Relaxed crystal structures

C (P63/mmc), relaxed in r2SCAN+D3:
{"group": "P6_3/mmc", "cell": {"a": 2.455, "c": 6.733}, "sites": [["C", "2b", 0, 0, 0.25], ["C", "2c", "1/3", "2/3", 0.25]]}

C (Fd-3m), relaxed in r2SCAN+D3:
{"group": "Fd-3m", "origin": 1, "cell": {"a": 3.553}, "sites": [["C", "8a", 0, 0, 0]]}

C (P63/mmc), relaxed in r2SCAN+D3:
{"group": "P6_3/mmc", "cell": {"a": 2.498, "c": 4.161}, "sites": [["C", "4f", "1/3", "2/3", 0.0628]]}

C (Fmmm), relaxed in r2SCAN+D3:
{"group": "Fmmm", "cell": {"a": 2.455, "b": 4.253, "c": 6.808}, "sites": [["C", "8h", 0, 0.1667, 0]]}

C (P63/mmc), relaxed in r2SCAN+D3:
{"group": "P6_3/mmc", "cell": {"a": 2.505, "c": 8.264}, "sites": [["C", "4e", 0, 0, 0.0929], ["C", "4f", "1/3", "2/3", 0.1555]]}

C (P6/mmm), relaxed in r2SCAN+D3:
{"group": "P6/mmm", "cell": {"a": 2.455, "c": 3.562}, "sites": [["C", "2c", "1/3", "2/3", 0]]}

C (R-3m), relaxed in r2SCAN+D3:
{"group": "R-3m", "cell": {"a": 2.455, "c": 10.128}, "sites": [["C", "6c", 0, 0, 0.1667]]}
